Relaxed structures from a DFT study of CCCCC adsorbed on Si-terminated NiSi2(111)

They can include metastable forms and reference structures, such as a clean host or a free molecule. Learned potentials proposed many of the starting structures, and made any amorphous part.

A slab (C5Ni36Si72), relaxed in rev-vdW-DF2 with the first 54 atoms held:
113
Lattice="11.5344 0 0 -5.7672 9.9891 0 0 0 25" pbc="T T F"
Si 0 2.22 6
Si 3.845 2.22 6
Si 7.69 2.22 6
Si -1.922 5.55 6
Si 1.922 5.55 6
Si 5.767 5.55 6
Si -3.845 8.879 6
Si 0 8.879 6
Si 3.845 8.879 6
Ni 1.922 1.11 6.785
Ni 5.767 1.11 6.785
Ni 9.612 1.11 6.785
Ni 0 4.44 6.785
Ni 3.845 4.44 6.785
Ni 7.69 4.44 6.785
Ni -1.922 7.769 6.785
Ni 1.922 7.769 6.785
Ni 5.767 7.769 6.785
Si 0 0 7.57
Si 3.845 0 7.57
Si 7.69 0 7.57
Si -1.922 3.33 7.57
Si 1.922 3.33 7.57
Si 5.767 3.33 7.57
Si -3.845 6.659 7.57
Si 0 6.659 7.57
Si 3.845 6.659 7.57
Si 1.922 1.11 9.139
Si 5.767 1.11 9.139
Si 9.612 1.11 9.139
Si 0 4.44 9.139
Si 3.845 4.44 9.139
Si 7.69 4.44 9.139
Si -1.922 7.769 9.139
Si 1.922 7.769 9.139
Si 5.767 7.769 9.139
Ni 0 0 9.924
Ni 3.845 0 9.924
Ni 7.69 0 9.924
Ni -1.922 3.33 9.924
Ni 1.922 3.33 9.924
Ni 5.767 3.33 9.924
Ni -3.845 6.659 9.924
Ni 0 6.659 9.924
Ni 3.845 6.659 9.924
Si 0 2.22 10.709
Si 3.845 2.22 10.709
Si 7.69 2.22 10.709
Si -1.922 5.55 10.709
Si 1.922 5.55 10.709
Si 5.767 5.55 10.709
Si -3.845 8.879 10.709
Si 0 8.879 10.709
Si 3.845 8.879 10.709
Si -1.893 3.306 12.274
Si 1.95 3.321 12.28
Si 5.79 3.304 12.264
Si -3.81 6.644 12.274
Si 0.028 6.642 12.283
Si 3.875 6.642 12.278
Si -5.737 9.972 12.287
Si -1.886 9.979 12.271
Si 1.954 9.964 12.276
Ni 7.712 2.191 13.05
Ni -1.898 5.522 13.042
Ni 5.798 5.513 13.035
Ni 0.036 2.206 13.061
Ni 3.867 2.207 13.074
Ni 1.962 5.545 13.073
Ni -3.794 8.87 13.05
Ni 0.037 8.863 13.065
Ni 3.866 8.855 13.084
Si 9.649 1.1 13.839
Si 7.72 4.408 13.839
Si 5.813 7.744 13.791
Si 1.95 1.092 13.882
Si 5.79 1.095 13.863
Si 0.039 4.43 13.86
Si 3.877 4.428 13.88
Si -1.883 7.745 13.859
Si 1.951 7.754 13.895
Si 7.746 2.188 15.424
Si -1.928 5.494 15.412
Si 5.856 5.492 15.41
Si 0.063 2.23 15.468
Si 3.876 2.218 15.46
Si 1.972 5.55 15.472
Si 3.943 8.844 15.488
Si -3.747 8.866 15.454
Si 0.047 8.87 15.452
Ni 5.907 7.712 16.027
Ni 9.693 1.103 16.117
Ni 1.97 1.101 16.191
Ni 5.79 1.1 16.169
Ni 3.891 4.443 16.192
Ni 7.733 4.375 16.161
Ni 0.041 4.454 16.163
Ni -1.842 7.723 16.169
Ni 1.972 7.77 16.188
Si 7.748 0.063 16.876
Si -1.859 3.306 16.917
Si 1.962 3.321 16.939
Si 5.803 3.321 16.889
Si -3.782 6.619 16.914
Si -1.892 9.952 16.927
Si -0.037 6.6 16.982
Si 4.074 6.636 16.956
Si -5.698 9.942 16.988
C 1.178 7.157 18.189
C 2.342 7.377 18.642
C 3.71 7.427 18.704
C 5.417 9.368 18.665
C 4.549 8.491 18.911

A slab (C5Ni36Si72), relaxed in rev-vdW-DF2 with the first 54 atoms held:
113
Lattice="11.5344 0 0 -5.7672 9.9891 0 0 0 25" pbc="T T F"
Si 0 2.22 6
Si 3.845 2.22 6
Si 7.69 2.22 6
Si -1.922 5.55 6
Si 1.922 5.55 6
Si 5.767 5.55 6
Si -3.845 8.879 6
Si 0 8.879 6
Si 3.845 8.879 6
Ni 1.922 1.11 6.785
Ni 5.767 1.11 6.785
Ni 9.612 1.11 6.785
Ni 0 4.44 6.785
Ni 3.845 4.44 6.785
Ni 7.69 4.44 6.785
Ni -1.922 7.769 6.785
Ni 1.922 7.769 6.785
Ni 5.767 7.769 6.785
Si 0 0 7.57
Si 3.845 0 7.57
Si 7.69 0 7.57
Si -1.922 3.33 7.57
Si 1.922 3.33 7.57
Si 5.767 3.33 7.57
Si -3.845 6.659 7.57
Si 0 6.659 7.57
Si 3.845 6.659 7.57
Si 1.922 1.11 9.139
Si 5.767 1.11 9.139
Si 9.612 1.11 9.139
Si 0 4.44 9.139
Si 3.845 4.44 9.139
Si 7.69 4.44 9.139
Si -1.922 7.769 9.139
Si 1.922 7.769 9.139
Si 5.767 7.769 9.139
Ni 0 0 9.924
Ni 3.845 0 9.924
Ni 7.69 0 9.924
Ni -1.922 3.33 9.924
Ni 1.922 3.33 9.924
Ni 5.767 3.33 9.924
Ni -3.845 6.659 9.924
Ni 0 6.659 9.924
Ni 3.845 6.659 9.924
Si 0 2.22 10.709
Si 3.845 2.22 10.709
Si 7.69 2.22 10.709
Si -1.922 5.55 10.709
Si 1.922 5.55 10.709
Si 5.767 5.55 10.709
Si -3.845 8.879 10.709
Si 0 8.879 10.709
Si 3.845 8.879 10.709
Si -1.905 3.321 12.268
Si 1.955 3.335 12.271
Si 5.808 3.332 12.283
Si 0.03 6.644 12.266
Si 3.875 6.638 12.279
Si -3.837 6.654 12.275
Si -1.902 9.988 12.275
Si 1.949 9.952 12.29
Si 5.758 9.984 12.275
Ni 0.026 2.237 13.042
Ni 3.888 2.232 13.047
Ni -1.902 5.536 13.023
Ni -3.858 8.89 13.019
Ni 7.725 2.194 13.056
Ni 1.943 5.539 13.065
Ni 5.804 5.548 13.094
Ni 3.87 8.833 13.114
Ni 0.007 8.853 13.075
Si 1.958 1.126 13.811
Si 9.657 1.08 13.845
Si -1.941 7.747 13.81
Si 5.799 1.091 13.852
Si 7.714 4.416 13.88
Si 0.006 4.452 13.882
Si 3.887 4.459 13.887
Si 1.925 7.74 13.919
Si 5.801 7.739 13.954
Si -3.849 8.925 15.339
Si 7.759 2.112 15.432
Si 0.108 2.192 15.398
Si 3.922 2.278 15.407
Si -1.916 5.505 15.388
Si 1.972 5.499 15.45
Si 0.023 8.815 15.461
Si 3.883 8.787 15.519
Si 5.888 5.552 15.572
Ni 9.717 1.016 16.13
Ni 2.031 1.127 16.117
Ni 7.756 4.29 16.133
Ni -2.004 7.741 16.052
Ni 5.824 1.05 16.159
Ni 0.014 4.418 16.185
Ni 3.899 4.447 16.18
Ni 1.896 7.699 16.251
Ni 5.874 7.788 16.33
Si 0.113 0.063 16.936
Si 3.916 0.078 16.91
Si 9.695 3.164 16.87
Si 1.954 3.335 16.921
Si 5.781 3.267 16.928
Si 3.874 6.631 16.96
Si 1.979 9.957 16.961
Si -0.109 6.642 17.065
Si -3.936 7.726 17.838
C -2.231 8.607 17.927
C -1.66 7.285 18.123
C 8.665 3.851 18.196
C -2.841 5.093 18.473
C -2.766 6.424 18.561

A slab (C5Ni36Si72), relaxed in rev-vdW-DF2 with the first 54 atoms held:
113
Lattice="11.5344 0 0 -5.7672 9.9891 0 0 0 25" pbc="T T F"
Si 0 2.22 6
Si 3.845 2.22 6
Si 7.69 2.22 6
Si -1.922 5.55 6
Si 1.922 5.55 6
Si 5.767 5.55 6
Si -3.845 8.879 6
Si 0 8.879 6
Si 3.845 8.879 6
Ni 1.922 1.11 6.785
Ni 5.767 1.11 6.785
Ni 9.612 1.11 6.785
Ni 0 4.44 6.785
Ni 3.845 4.44 6.785
Ni 7.69 4.44 6.785
Ni -1.922 7.769 6.785
Ni 1.922 7.769 6.785
Ni 5.767 7.769 6.785
Si 0 0 7.57
Si 3.845 0 7.57
Si 7.69 0 7.57
Si -1.922 3.33 7.57
Si 1.922 3.33 7.57
Si 5.767 3.33 7.57
Si -3.845 6.659 7.57
Si 0 6.659 7.57
Si 3.845 6.659 7.57
Si 1.922 1.11 9.139
Si 5.767 1.11 9.139
Si 9.612 1.11 9.139
Si 0 4.44 9.139
Si 3.845 4.44 9.139
Si 7.69 4.44 9.139
Si -1.922 7.769 9.139
Si 1.922 7.769 9.139
Si 5.767 7.769 9.139
Ni 0 0 9.924
Ni 3.845 0 9.924
Ni 7.69 0 9.924
Ni -1.922 3.33 9.924
Ni 1.922 3.33 9.924
Ni 5.767 3.33 9.924
Ni -3.845 6.659 9.924
Ni 0 6.659 9.924
Ni 3.845 6.659 9.924
Si 0 2.22 10.709
Si 3.845 2.22 10.709
Si 7.69 2.22 10.709
Si -1.922 5.55 10.709
Si 1.922 5.55 10.709
Si 5.767 5.55 10.709
Si -3.845 8.879 10.709
Si 0 8.879 10.709
Si 3.845 8.879 10.709
Si -1.904 3.326 12.278
Si 1.953 3.315 12.273
Si 5.792 3.307 12.255
Si -3.797 6.64 12.276
Si 0.033 6.635 12.28
Si 3.873 6.62 12.275
Si -5.735 9.98 12.284
Si -1.869 9.966 12.286
Si 1.928 9.966 12.284
Ni 7.694 2.219 13.049
Ni 3.857 8.845 13.024
Ni -3.789 8.871 13.049
Ni 0.028 2.222 13.056
Ni 3.882 2.208 13.052
Ni -1.888 5.534 13.06
Ni 1.96 5.516 13.069
Ni 5.824 5.498 13.059
Ni 0.035 8.837 13.123
Si 9.623 1.091 13.735
Si 5.804 7.743 13.711
Si 1.961 1.104 13.814
Si 5.794 1.089 13.877
Si 0.028 4.444 13.887
Si 3.891 4.417 13.882
Si 7.756 4.414 13.94
Si -1.893 7.725 13.934
Si 1.962 7.716 13.919
Si 3.915 2.22 15.436
Si 0.008 2.257 15.436
Si 5.862 5.497 15.413
Si 3.836 8.814 15.402
Si -3.743 8.858 15.439
Si 7.691 2.215 15.464
Si -1.873 5.523 15.496
Si 1.963 5.483 15.468
Si 0.049 8.806 15.538
Ni 5.83 7.786 15.914
Ni 9.585 1.072 15.95
Ni 1.984 1.136 16.088
Ni 5.787 1.063 16.179
Ni 0.035 4.413 16.201
Ni 3.95 4.432 16.202
Ni 7.761 4.408 16.287
Ni -1.93 7.719 16.289
Ni 2.011 7.668 16.257
Si 0.034 0.033 16.601
Si 1.993 3.317 16.912
Si 1.981 9.949 16.912
Si -1.914 9.982 16.926
Si 5.836 3.279 16.955
Si 0.039 6.603 16.982
Si 4.092 6.622 17.04
Si -1.82 3.21 17.104
Si 7.499 6.613 17.14
C 5.772 7.289 17.957
C 5.624 8.524 18.488
C 5.456 9.826 18.503
C 10.212 2.179 18.577
C 10.723 1.074 18.877

A slab (C5Ni36Si72), relaxed in rev-vdW-DF2 with the first 54 atoms held:
113
Lattice="11.5344 0 0 -5.7672 9.9891 0 0 0 25" pbc="T T F"
Si 0 2.22 6
Si 3.845 2.22 6
Si 7.69 2.22 6
Si -1.922 5.55 6
Si 1.922 5.55 6
Si 5.767 5.55 6
Si -3.845 8.879 6
Si 0 8.879 6
Si 3.845 8.879 6
Ni 1.922 1.11 6.785
Ni 5.767 1.11 6.785
Ni 9.612 1.11 6.785
Ni 0 4.44 6.785
Ni 3.845 4.44 6.785
Ni 7.69 4.44 6.785
Ni -1.922 7.769 6.785
Ni 1.922 7.769 6.785
Ni 5.767 7.769 6.785
Si 0 0 7.57
Si 3.845 0 7.57
Si 7.69 0 7.57
Si -1.922 3.33 7.57
Si 1.922 3.33 7.57
Si 5.767 3.33 7.57
Si -3.845 6.659 7.57
Si 0 6.659 7.57
Si 3.845 6.659 7.57
Si 1.922 1.11 9.139
Si 5.767 1.11 9.139
Si 9.612 1.11 9.139
Si 0 4.44 9.139
Si 3.845 4.44 9.139
Si 7.69 4.44 9.139
Si -1.922 7.769 9.139
Si 1.922 7.769 9.139
Si 5.767 7.769 9.139
Ni 0 0 9.924
Ni 3.845 0 9.924
Ni 7.69 0 9.924
Ni -1.922 3.33 9.924
Ni 1.922 3.33 9.924
Ni 5.767 3.33 9.924
Ni -3.845 6.659 9.924
Ni 0 6.659 9.924
Ni 3.845 6.659 9.924
Si 0 2.22 10.709
Si 3.845 2.22 10.709
Si 7.69 2.22 10.709
Si -1.922 5.55 10.709
Si 1.922 5.55 10.709
Si 5.767 5.55 10.709
Si -3.845 8.879 10.709
Si 0 8.879 10.709
Si 3.845 8.879 10.709
Si 0.021 0.013 12.283
Si -1.897 3.306 12.291
Si 1.916 3.318 12.279
Si 5.787 3.326 12.281
Si 0.024 6.625 12.269
Si -3.83 6.655 12.278
Si 3.871 6.658 12.273
Si -1.908 9.986 12.271
Si 1.978 9.986 12.27
Ni 3.837 2.221 13.037
Ni 5.785 5.55 13.043
Ni -3.834 8.893 13.048
Ni 0.058 8.856 12.975
Ni 0.014 2.216 13.149
Ni 7.709 2.219 13.091
Ni -1.913 5.516 13.068
Ni 1.948 5.537 13.062
Ni 3.893 8.872 13.079
Si 5.77 1.085 13.77
Si -1.893 7.77 13.752
Si 1.966 7.757 13.849
Si 1.939 1.094 13.937
Si 9.622 1.096 13.934
Si 0.027 4.447 13.925
Si 3.878 4.433 13.865
Si 7.694 4.429 13.918
Si 5.829 7.761 13.909
Si 0.076 8.802 15.293
Si 3.847 2.198 15.377
Si -1.899 5.46 15.45
Si 2.025 5.52 15.446
Si 5.787 5.527 15.408
Si 7.716 2.182 15.494
Si 3.967 8.833 15.463
Si -3.773 8.89 15.476
Si 0.021 2.224 15.561
Ni 5.733 1.02 15.999
Ni -1.851 7.689 15.962
Ni 3.93 4.362 16.191
Ni 2.04 7.745 16.162
Ni 5.881 7.715 16.229
Ni 1.973 1.119 16.321
Ni 9.611 1.071 16.267
Ni 7.69 4.409 16.262
Ni 0.045 4.503 16.262
Si 3.933 6.612 16.936
Si -1.89 3.33 17.014
Si 1.974 3.378 16.96
Si 0.113 6.782 16.987
Si -5.733 9.932 16.975
Si 1.874 9.897 17.018
Si 5.814 3.254 17.055
Si -3.769 6.627 17.084
Si 3.747 0.773 17.721
C 5.432 1.655 17.93
C -2.36 7.412 17.877
C 6.014 0.3 18.025
C -1.125 7.99 18.035
C -0.853 9.363 18.278

A slab (C5Ni36Si72), relaxed in rev-vdW-DF2 with the first 54 atoms held:
113
Lattice="11.5344 0 0 -5.7672 9.9891 0 0 0 25" pbc="T T F"
Si 0 2.22 6
Si 3.845 2.22 6
Si 7.69 2.22 6
Si -1.922 5.55 6
Si 1.922 5.55 6
Si 5.767 5.55 6
Si -3.845 8.879 6
Si 0 8.879 6
Si 3.845 8.879 6
Ni 1.922 1.11 6.785
Ni 5.767 1.11 6.785
Ni 9.612 1.11 6.785
Ni 0 4.44 6.785
Ni 3.845 4.44 6.785
Ni 7.69 4.44 6.785
Ni -1.922 7.769 6.785
Ni 1.922 7.769 6.785
Ni 5.767 7.769 6.785
Si 0 0 7.57
Si 3.845 0 7.57
Si 7.69 0 7.57
Si -1.922 3.33 7.57
Si 1.922 3.33 7.57
Si 5.767 3.33 7.57
Si -3.845 6.659 7.57
Si 0 6.659 7.57
Si 3.845 6.659 7.57
Si 1.922 1.11 9.139
Si 5.767 1.11 9.139
Si 9.612 1.11 9.139
Si 0 4.44 9.139
Si 3.845 4.44 9.139
Si 7.69 4.44 9.139
Si -1.922 7.769 9.139
Si 1.922 7.769 9.139
Si 5.767 7.769 9.139
Ni 0 0 9.924
Ni 3.845 0 9.924
Ni 7.69 0 9.924
Ni -1.922 3.33 9.924
Ni 1.922 3.33 9.924
Ni 5.767 3.33 9.924
Ni -3.845 6.659 9.924
Ni 0 6.659 9.924
Ni 3.845 6.659 9.924
Si 0 2.22 10.709
Si 3.845 2.22 10.709
Si 7.69 2.22 10.709
Si -1.922 5.55 10.709
Si 1.922 5.55 10.709
Si 5.767 5.55 10.709
Si -3.845 8.879 10.709
Si 0 8.879 10.709
Si 3.845 8.879 10.709
Si -1.892 3.318 12.288
Si 1.954 3.307 12.271
Si 5.807 3.307 12.287
Si -3.806 6.645 12.274
Si 0.029 6.643 12.264
Si 3.881 6.643 12.271
Si -5.743 9.975 12.268
Si -1.89 9.963 12.274
Si 1.947 9.968 12.288
Ni 1.957 5.53 13.036
Ni -3.82 8.865 13.02
Ni 0.038 2.208 13.064
Ni 3.883 2.189 13.06
Ni 7.723 2.2 13.094
Ni 5.813 5.531 13.06
Ni -1.88 5.553 13.075
Ni 0.018 8.841 13.075
Ni 3.874 8.853 13.064
Si 5.805 1.065 13.849
Si 3.878 4.42 13.801
Si 7.748 4.429 13.849
Si 1.951 1.077 13.86
Si 9.664 1.08 13.86
Si 0.037 4.43 13.859
Si 1.949 7.742 13.859
Si -1.911 7.763 13.922
Si 5.81 7.76 13.86
Si 3.865 2.153 15.428
Si 1.95 5.533 15.413
Si 5.835 5.565 15.428
Si -3.832 8.872 15.392
Si 0.068 2.199 15.453
Si 7.782 2.166 15.486
Si -1.864 5.561 15.47
Si 0.02 8.823 15.47
Si 3.896 8.831 15.453
Ni 5.829 1.039 16.117
Ni 3.868 4.426 16.068
Ni 7.782 4.422 16.117
Ni 1.987 1.075 16.187
Ni 9.713 1.052 16.157
Ni 0.059 4.435 16.16
Ni 1.956 7.721 16.16
Ni 5.83 7.731 16.187
Ni -1.924 7.77 16.258
Si 5.772 3.327 16.643
Si -1.811 3.268 16.936
Si 1.982 3.317 16.895
Si 0.031 6.641 16.949
Si 3.885 6.614 16.895
Si -5.675 9.936 16.927
Si 2.031 9.924 16.936
Si -3.799 6.66 17.079
Si -1.9 9.949 17.079
C 5.009 0.868 18.178
C 7.52 5.218 18.178
C 5.99 3.201 18.554
C 5.526 1.939 18.662
C 6.851 4.234 18.662
